Relaxed crystal structures

UGe2 (Cmcm), no spin, relaxed in r2SCAN:
{"group": "Cmcm", "cell": {"a": 4.031, "b": 15.246, "c": 3.949}, "sites": [["U", "4c", 0, 0.1037, 0.25], ["Ge", "4c", 0, 0.4393, 0.25], ["Ge", "4c", 0, 0.7486, 0.25]]}

VPt2 (Cmcm), relaxed in r2SCAN:
{"group": "Cmcm", "cell": {"a": 2.739, "b": 14.251, "c": 4.465}, "sites": [["V", "4c", 0, 0.1114, 0.25], ["Pt", "4c", 0, 0.4465, 0.25], ["Pt", "4c", 0, 0.7747, 0.25]]}

VPdPt (Cmcm), relaxed in r2SCAN:
{"group": "Cmcm", "cell": {"a": 2.736, "b": 14.222, "c": 4.448}, "sites": [["V", "4c", 0, 0.1102, 0.25], ["Pt", "4c", 0, 0.445, 0.25], ["Pd", "4c", 0, 0.7744, 0.25]]}

VRhPt (Cmcm), relaxed in r2SCAN:
{"group": "Cmcm", "cell": {"a": 2.721, "b": 14.013, "c": 4.368}, "sites": [["V", "4c", 0, 0.1142, 0.25], ["Pt", "4c", 0, 0.4431, 0.25], ["Rh", "4c", 0, 0.7702, 0.25]]}

ThPt2 (Cmcm), relaxed in r2SCAN:
{"group": "Cmcm", "cell": {"a": 3.829, "b": 15.243, "c": 4.381}, "sites": [["Th", "4c", 0, 0.109, 0.25], ["Pt", "4c", 0, 0.4382, 0.25], ["Pt", "4c", 0, 0.7554, 0.25]]}

ThPt2 (P4/nmm), no spin, relaxed in r2SCAN:
{"group": "P4/nmm", "origin": 1, "cell": {"a": 4.186, "c": 7.27}, "sites": [["Pt", "2a", 0, 0, 0], ["Th", "2c", 0, 0.5, 0.3105], ["Pt", "2c", 0, 0.5, 0.7268]]}

VNiPt (Cmcm), relaxed in r2SCAN:
{"group": "Cmcm", "cell": {"a": 2.66, "b": 13.604, "c": 4.267}, "sites": [["V", "4c", 0, 0.118, 0.25], ["Pt", "4c", 0, 0.4388, 0.25], ["Ni", "4c", 0, 0.77, 0.25]]}

Pt2Be (Cmcm), relaxed in r2SCAN:
{"group": "Cmcm", "cell": {"a": 2.759, "b": 14.569, "c": 3.822}, "sites": [["Pt", "4c", 0, 0.415, 0.25], ["Pt", "4c", 0, 0.2007, 0.25], ["Be", "4c", 0, 0.0467, 0.25]]}

Pt2Be (Cmcm), relaxed in PBEsol:
{"group": "Cmcm", "cell": {"a": 2.742, "b": 14.498, "c": 3.805}, "sites": [["Pt", "4c", 0, 0.4137, 0.25], ["Pt", "4c", 0, 0.2012, 0.25], ["Be", "4c", 0, 0.0463, 0.25]]}

PdPtBe (Cmcm), relaxed in r2SCAN:
{"group": "Cmcm", "cell": {"a": 2.789, "b": 12.871, "c": 4.221}, "sites": [["Be", "4c", 0, 0.0679, 0.25], ["Pt", "4c", 0, 0.423, 0.25], ["Pd", "4c", 0, 0.7131, 0.25]]}

Pt2Be (Cmcm), relaxed in r2SCAN:
{"group": "Cmcm", "cell": {"a": 2.765, "b": 13.675, "c": 4.099}, "sites": [["Be", "4c", 0, 0.0678, 0.25], ["Pt", "4c", 0, 0.4287, 0.25], ["Pt", "4c", 0, 0.7056, 0.25]]}

VPt2 (Cmcm), relaxed in PBEsol:
{"group": "Cmcm", "cell": {"a": 2.724, "b": 14.135, "c": 4.411}, "sites": [["V", "4c", 0, 0.1117, 0.25], ["Pt", "4c", 0, 0.4464, 0.25], ["Pt", "4c", 0, 0.775, 0.25]]}
